Relaxed structures from a DFT study of cyclo[C(CH2CH3)CH2CH2CH2CH] adsorbed on Mo(110)

They can include metastable forms and reference structures, such as a clean host or a free molecule. Learned potentials proposed many of the starting structures, and made any amorphous part.

A slab (C7H12Mo64), relaxed in rev-vdW-DF2 with the first 32 atoms held:
83
Lattice="10.9074 0 0 -3.6358 10.2836 0 0 0 25" pbc="T T F"
Mo 0 0 6
Mo 2.727 0 6
Mo 5.454 0 6
Mo 8.181 0 6
Mo -0.909 2.571 6
Mo 1.818 2.571 6
Mo 4.545 2.571 6
Mo 7.272 2.571 6
Mo -1.818 5.142 6
Mo 0.909 5.142 6
Mo 3.636 5.142 6
Mo 6.363 5.142 6
Mo -2.727 7.713 6
Mo 0 7.713 6
Mo 2.727 7.713 6
Mo 5.454 7.713 6
Mo 0.909 1.285 8.226
Mo 3.636 1.285 8.226
Mo 6.363 1.285 8.226
Mo 9.089 1.285 8.226
Mo 0 3.856 8.226
Mo 2.727 3.856 8.226
Mo 5.454 3.856 8.226
Mo 8.181 3.856 8.226
Mo -0.909 6.427 8.226
Mo 1.818 6.427 8.226
Mo 4.545 6.427 8.226
Mo 7.272 6.427 8.226
Mo -1.818 8.998 8.226
Mo 0.909 8.998 8.226
Mo 3.636 8.998 8.226
Mo 6.363 8.998 8.226
Mo 3.645 5.158 10.442
Mo 2.717 0.011 10.471
Mo 5.448 0.004 10.46
Mo 8.185 0 10.463
Mo -0.904 2.566 10.469
Mo 1.825 2.564 10.46
Mo 4.524 2.579 10.474
Mo 7.273 2.572 10.459
Mo -1.814 5.14 10.457
Mo 0.931 5.133 10.478
Mo 6.357 5.137 10.465
Mo -2.726 7.716 10.463
Mo 0.001 7.713 10.455
Mo 2.729 7.712 10.462
Mo 5.455 7.715 10.47
Mo 7.256 10.276 10.45
Mo 0.906 1.292 12.627
Mo 6.392 1.28 12.57
Mo 9.092 1.283 12.61
Mo -0.065 3.905 12.605
Mo 5.443 3.869 12.594
Mo 8.169 3.857 12.598
Mo 1.822 6.436 12.603
Mo 4.537 6.425 12.601
Mo 7.266 6.425 12.604
Mo -0.934 6.457 12.596
Mo -1.817 8.979 12.59
Mo 0.91 8.984 12.574
Mo 3.636 9.007 12.607
Mo 6.356 9.003 12.604
Mo 3.635 1.296 12.667
Mo 2.701 3.858 12.739
C 2.347 2.196 14.418
H 4.24 0.898 14.615
H 1.376 1.613 14.62
H -0.041 3.781 14.699
C 2.186 3.633 14.884
H 5.104 3.059 15.075
H 0.993 6.16 15.135
C 3.52 1.579 15.199
C 0.808 4.002 15.415
C 4.305 2.762 15.784
C 3.276 3.882 15.945
H 3.727 4.883 15.882
C 0.678 5.435 15.912
H 3.134 0.884 15.964
H 0.549 3.305 16.244
H -0.365 5.672 16.171
H 4.808 2.5 16.727
H 1.305 5.609 16.799
H 2.806 3.799 16.946

A slab (C7H12Mo64), relaxed in rev-vdW-DF2 with the first 32 atoms held:
83
Lattice="10.9074 0 0 -3.6358 10.2836 0 0 0 25" pbc="T T F"
Mo 0 0 6
Mo 2.727 0 6
Mo 5.454 0 6
Mo 8.181 0 6
Mo -0.909 2.571 6
Mo 1.818 2.571 6
Mo 4.545 2.571 6
Mo 7.272 2.571 6
Mo -1.818 5.142 6
Mo 0.909 5.142 6
Mo 3.636 5.142 6
Mo 6.363 5.142 6
Mo -2.727 7.713 6
Mo 0 7.713 6
Mo 2.727 7.713 6
Mo 5.454 7.713 6
Mo 0.909 1.285 8.226
Mo 3.636 1.285 8.226
Mo 6.363 1.285 8.226
Mo 9.089 1.285 8.226
Mo 0 3.856 8.226
Mo 2.727 3.856 8.226
Mo 5.454 3.856 8.226
Mo 8.181 3.856 8.226
Mo -0.909 6.427 8.226
Mo 1.818 6.427 8.226
Mo 4.545 6.427 8.226
Mo 7.272 6.427 8.226
Mo -1.818 8.998 8.226
Mo 0.909 8.998 8.226
Mo 3.636 8.998 8.226
Mo 6.363 8.998 8.226
Mo 8.182 0 10.446
Mo 0.911 5.14 10.447
Mo 5.453 0.011 10.464
Mo -0.91 2.571 10.45
Mo 1.832 2.565 10.462
Mo 4.544 2.575 10.457
Mo 7.275 2.569 10.471
Mo -1.814 5.14 10.473
Mo 3.636 5.145 10.462
Mo 6.364 5.142 10.471
Mo -0.011 7.709 10.467
Mo 2.713 7.723 10.468
Mo 5.448 7.713 10.461
Mo 8.176 7.712 10.459
Mo -3.626 10.272 10.46
Mo -0.89 10.271 10.483
Mo 0.87 1.313 12.543
Mo 6.41 1.298 12.578
Mo 9.1 1.282 12.605
Mo 0.009 3.855 12.611
Mo 2.727 3.882 12.576
Mo 5.456 3.874 12.603
Mo 8.187 3.853 12.614
Mo -0.894 6.377 12.584
Mo 1.822 6.42 12.589
Mo 4.557 6.416 12.609
Mo 7.26 6.417 12.601
Mo 3.648 8.989 12.589
Mo 6.333 8.992 12.576
Mo 3.673 1.26 12.713
Mo -1.799 8.979 12.709
Mo 0.896 8.998 12.693
H 2.864 1.871 14.379
H -2.658 9.456 14.404
C -0.389 8.994 14.662
C 0.501 10.213 14.711
H 0.009 8.077 15.115
H 2.418 9.255 15.078
C 3.265 1.092 15.172
C -1.766 9.37 15.177
H 6.056 0.719 15.332
C 1.815 10.088 15.492
H 1.11 1.104 15.688
C 2.011 0.479 15.815
H 3.82 1.769 15.838
H -2.173 8.605 15.853
H 2.186 0.359 16.897
C 1.624 9.841 16.994
H 1.047 8.921 17.174
H 4.731 0.393 17.479
H 2.598 9.729 17.489

A slab (C7H12Mo64), relaxed in rev-vdW-DF2 with the first 32 atoms held:
83
Lattice="10.9074 0 0 -3.6358 10.2836 0 0 0 25" pbc="T T F"
Mo 0 0 6
Mo 2.727 0 6
Mo 5.454 0 6
Mo 8.181 0 6
Mo -0.909 2.571 6
Mo 1.818 2.571 6
Mo 4.545 2.571 6
Mo 7.272 2.571 6
Mo -1.818 5.142 6
Mo 0.909 5.142 6
Mo 3.636 5.142 6
Mo 6.363 5.142 6
Mo -2.727 7.713 6
Mo 0 7.713 6
Mo 2.727 7.713 6
Mo 5.454 7.713 6
Mo 0.909 1.285 8.226
Mo 3.636 1.285 8.226
Mo 6.363 1.285 8.226
Mo 9.089 1.285 8.226
Mo 0 3.856 8.226
Mo 2.727 3.856 8.226
Mo 5.454 3.856 8.226
Mo 8.181 3.856 8.226
Mo -0.909 6.427 8.226
Mo 1.818 6.427 8.226
Mo 4.545 6.427 8.226
Mo 7.272 6.427 8.226
Mo -1.818 8.998 8.226
Mo 0.909 8.998 8.226
Mo 3.636 8.998 8.226
Mo 6.363 8.998 8.226
Mo 8.195 0.015 10.449
Mo -0.001 0.004 10.468
Mo -0.904 2.58 10.466
Mo 1.819 2.57 10.467
Mo 4.548 2.571 10.453
Mo 7.275 2.57 10.462
Mo 0.904 5.137 10.474
Mo 3.637 5.142 10.461
Mo 6.358 5.148 10.455
Mo 9.086 5.141 10.463
Mo -2.727 7.715 10.454
Mo -0.001 7.716 10.46
Mo 2.714 7.702 10.451
Mo 5.436 7.733 10.48
Mo -0.905 10.282 10.457
Mo 1.832 10.271 10.475
Mo 0.935 1.288 12.594
Mo 3.626 1.288 12.61
Mo 6.308 1.316 12.596
Mo 9.077 1.286 12.632
Mo 0.002 3.85 12.609
Mo 2.731 3.844 12.592
Mo 5.452 3.863 12.604
Mo 8.174 3.87 12.586
Mo -0.923 6.426 12.598
Mo 1.802 6.439 12.591
Mo 4.57 6.422 12.601
Mo 7.289 6.436 12.604
Mo -1.804 9.001 12.61
Mo 0.889 9.002 12.611
Mo 6.411 8.964 12.619
Mo 3.612 9.027 12.712
C 5.073 9.631 14.458
H 9.002 1.663 14.657
H 4.712 6.803 14.72
H 6.05 9.071 14.665
H 6.608 1.371 14.894
C 3.88 8.848 14.909
H 2.055 6.737 14.979
C 8.674 0.707 15.186
C 4.087 7.431 15.419
C 7.23 0.862 15.674
C 2.809 6.695 15.799
H 2.008 9.632 15.814
C 3.102 9.72 15.903
H 9.393 0.673 16.024
H 3.001 5.638 16.024
H 4.751 7.466 16.313
H 7.146 1.51 16.559
H 2.324 7.159 16.671
H 3.371 9.398 16.931

A slab (C7H12Mo64), relaxed in rev-vdW-DF2 with the first 32 atoms held:
83
Lattice="10.9074 0 0 -3.6358 10.2836 0 0 0 25" pbc="T T F"
Mo 0 0 6
Mo 2.727 0 6
Mo 5.454 0 6
Mo 8.181 0 6
Mo -0.909 2.571 6
Mo 1.818 2.571 6
Mo 4.545 2.571 6
Mo 7.272 2.571 6
Mo -1.818 5.142 6
Mo 0.909 5.142 6
Mo 3.636 5.142 6
Mo 6.363 5.142 6
Mo -2.727 7.713 6
Mo 0 7.713 6
Mo 2.727 7.713 6
Mo 5.454 7.713 6
Mo 0.909 1.285 8.226
Mo 3.636 1.285 8.226
Mo 6.363 1.285 8.226
Mo 9.089 1.285 8.226
Mo 0 3.856 8.226
Mo 2.727 3.856 8.226
Mo 5.454 3.856 8.226
Mo 8.181 3.856 8.226
Mo -0.909 6.427 8.226
Mo 1.818 6.427 8.226
Mo 4.545 6.427 8.226
Mo 7.272 6.427 8.226
Mo -1.818 8.998 8.226
Mo 0.909 8.998 8.226
Mo 3.636 8.998 8.226
Mo 6.363 8.998 8.226
Mo 3.644 5.162 10.446
Mo 7.265 10.258 10.444
Mo 2.727 0.002 10.473
Mo 5.446 0.01 10.46
Mo 8.178 0.003 10.463
Mo -0.897 2.566 10.462
Mo 1.819 2.582 10.47
Mo 4.523 2.585 10.489
Mo 7.275 2.573 10.451
Mo -1.803 5.137 10.463
Mo 0.927 5.13 10.482
Mo 6.371 5.139 10.455
Mo -2.722 7.713 10.46
Mo -0.001 7.718 10.453
Mo 2.72 7.72 10.461
Mo 5.452 7.711 10.472
Mo 0.883 1.238 12.584
Mo 3.701 1.256 12.648
Mo 6.393 1.293 12.605
Mo 9.05 1.282 12.588
Mo 8.184 3.845 12.583
Mo 5.492 3.863 12.594
Mo -0.92 6.449 12.585
Mo 4.553 6.428 12.579
Mo 7.279 6.423 12.608
Mo 1.801 6.474 12.561
Mo -1.81 8.988 12.607
Mo 0.903 9.009 12.604
Mo 3.634 8.996 12.602
Mo 6.369 8.983 12.595
Mo 0.025 3.833 12.682
Mo 2.793 3.861 12.796
C 1.153 2.679 14.412
H 2.787 5.085 14.478
H 0.84 1.599 14.623
H -0.397 4.352 14.617
C 2.618 2.882 14.736
H 3.507 0.861 14.812
C 0.306 3.66 15.227
C 2.674 4.276 15.317
C 3.39 1.786 15.447
H 4.415 2.147 15.632
H -0.414 3.138 15.876
H 3.561 4.465 15.938
C 1.312 4.545 15.987
H 1.034 5.611 15.968
H 1.746 0.88 16.576
C 2.749 1.299 16.753
H 1.359 4.224 17.04
H 3.362 0.512 17.215
H 2.655 2.126 17.473

A slab (C7H12Mo64), relaxed in rev-vdW-DF2 with the first 32 atoms held:
83
Lattice="10.9074 0 0 -3.6358 10.2836 0 0 0 25" pbc="T T F"
Mo 0 0 6
Mo 2.727 0 6
Mo 5.454 0 6
Mo 8.181 0 6
Mo -0.909 2.571 6
Mo 1.818 2.571 6
Mo 4.545 2.571 6
Mo 7.272 2.571 6
Mo -1.818 5.142 6
Mo 0.909 5.142 6
Mo 3.636 5.142 6
Mo 6.363 5.142 6
Mo -2.727 7.713 6
Mo 0 7.713 6
Mo 2.727 7.713 6
Mo 5.454 7.713 6
Mo 0.909 1.285 8.226
Mo 3.636 1.285 8.226
Mo 6.363 1.285 8.226
Mo 9.089 1.285 8.226
Mo 0 3.856 8.226
Mo 2.727 3.856 8.226
Mo 5.454 3.856 8.226
Mo 8.181 3.856 8.226
Mo -0.909 6.427 8.226
Mo 1.818 6.427 8.226
Mo 4.545 6.427 8.226
Mo 7.272 6.427 8.226
Mo -1.818 8.998 8.226
Mo 0.909 8.998 8.226
Mo 3.636 8.998 8.226
Mo 6.363 8.998 8.226
Mo 5.464 7.726 10.441
Mo 0.001 0.003 10.47
Mo 2.727 0.002 10.463
Mo 5.456 0 10.463
Mo -0.907 2.573 10.466
Mo 1.818 2.554 10.451
Mo 4.543 2.573 10.469
Mo 7.27 2.574 10.457
Mo -1.82 5.144 10.456
Mo 0.92 5.135 10.469
Mo 3.621 5.146 10.455
Mo 6.347 5.159 10.479
Mo -2.728 7.714 10.458
Mo 0.006 7.708 10.459
Mo 2.739 7.699 10.472
Mo 4.541 10.28 10.466
Mo 0.919 1.288 12.605
Mo 3.635 1.29 12.614
Mo 6.368 1.28 12.605
Mo 9.091 1.287 12.606
Mo -0.02 3.848 12.586
Mo 2.753 3.85 12.625
Mo 5.521 3.814 12.598
Mo 8.203 3.843 12.601
Mo -0.934 6.423 12.57
Mo 7.271 6.429 12.611
Mo -1.804 9.003 12.604
Mo 0.898 9.021 12.578
Mo 3.651 9.001 12.601
Mo 6.375 8.999 12.586
Mo 1.822 6.426 12.672
Mo 4.542 6.414 12.72
C 3.065 5.5 14.415
H 3.015 4.376 14.629
H 1.286 6.947 14.554
C 4.413 6.06 14.866
H 5.4 4.13 15.012
H 4.043 8.237 14.972
H 7.243 5.9 15.059
C 1.953 6.231 15.183
C 5.298 5.071 15.613
H 1.225 5.526 15.607
C 4.07 7.345 15.644
C 6.687 5.581 15.967
C 2.67 7.106 16.225
H 7.291 4.796 16.445
H 4.822 7.59 16.409
H 4.789 4.737 16.543
H 2.129 8.037 16.452
H 6.65 6.449 16.641
H 2.751 6.526 17.159
